Computed properties of SrTiNb2O8 (C2/m)

This crystal was derived from SrGeV2O8 (C2/m; itself a constructed crystal) by replacing V by Nb, then replacing Ge by Ti.

How was it computed?
We optimised the atoms and lattice with plane-wave HSE06 in our DFT code, keeping the symmetry. For comparison we relaxed it with r2SCAN (our DFT code) and the machine-learned potential SevenNet-0.

Computing times, on virtual CPUs of a shared AMD EPYC server
Method | k-points | One run
HSE06 (our DFT code) | 5×5×4 | 91 s on 2 CPUs
r2SCAN (our DFT code) | 5×5×4 | 55 s on 1 CPU
mBEEF (VASP) | 5×5×4 | not given
HSE12s (our DFT code) | 3×3×2 | 51 s on 1 CPU
HSE06+BSE (VASP) | 5×5×3 | not given
SevenNet-0 | n/a | under 1 s on 1 CPU
One run is the wall time to compute the 12-atom cell from scratch, at fixed geometry with those k-points, plus any analysis of its bands, orbitals and charges, which differs between methods. Semilocal runs correct the energies, forces and stresses of HSE12s (our DFT code) for a coarse k-mesh, and a single run's time leaves them out. The time of a method with +BSE in its name includes its semilocal bands and screening, but not the run whose gap it borrows.

Where are the atoms?
The crystal is monoclinic (C2/m). Its primitive cell in POSCAR format:
SrTiNb2O8
1.0
2.1556 -4.9469 0.0482
5.3959 -0.06 0.0482
0.0017 -0.0011 7.1664
O Nb Ti Sr
8 2 1 1
Direct
0.2073 0.2073 0.5446
0.7927 0.7927 0.4554
0.2779 0.2779 0.9393
0.7221 0.7221 0.0607
0.7935 0.2608 0.3045
0.2065 0.7392 0.6955
0.7392 0.2065 0.6955
0.2608 0.7935 0.3045
0.3571 0.3571 0.7139
0.6429 0.6429 0.2861
0 0 0.5
0 0 0

What is known of its stability?
At 0 K, HSE06 finds no imaginary vibration at the zone centre, though SevenNet-0 finds a vibration that is very soft or unstable.

What does the calculation predict?
Property | Method and value
Band gap (eV) | HSE06 gives 4.48, r2SCAN gives 3.27
Formation energy (eV/atom) | HSE06 gives −2.919, r2SCAN gives −3.042, SevenNet-0 gives −2.799
Volume per atom (Å³) | HSE06 gives 15.86, r2SCAN gives 15.62, SevenNet-0 gives 16.45
Bulk modulus (GPa) | SevenNet-0 gives 51
Harmonic-mean electron mass (m_e) | r2SCAN gives 1.425
Harmonic-mean hole mass (m_e) | r2SCAN gives 1.90

In HSE06 the gap is indirect. mBJ in the program VASP has no result, as it failed a test of convergence. Excitons were added by the Bethe-Salpeter equation (HSE06+BSE, in VASP), on r2SCAN bands moved rigidly to the gap of HSE06. In tests, such excitons' binding energies lay 10 to 90% above those of published calculations. The ions are held still. In a polar crystal their screening weakens the real binding, at times severalfold if it is well under 1 eV. The equation's k-mesh and limited bands can put its refractive index 5% off, or 10% near the absorption edge. HSE06's gap is often 1 to 3 eV too narrow in a wide-gap crystal, and about 1 eV in a thin film, which puts the excitons too low by as much, and an index up to 15% too high. In HSE06+BSE, the lowest direct exciton's binding energy is 0.96 eV, the lowest bright exciton's energy is 3.85 eV and the mean refractive index at 589 nm is 2.09. The binding energy counts from the smallest direct gap, and that exciton is dark or weak.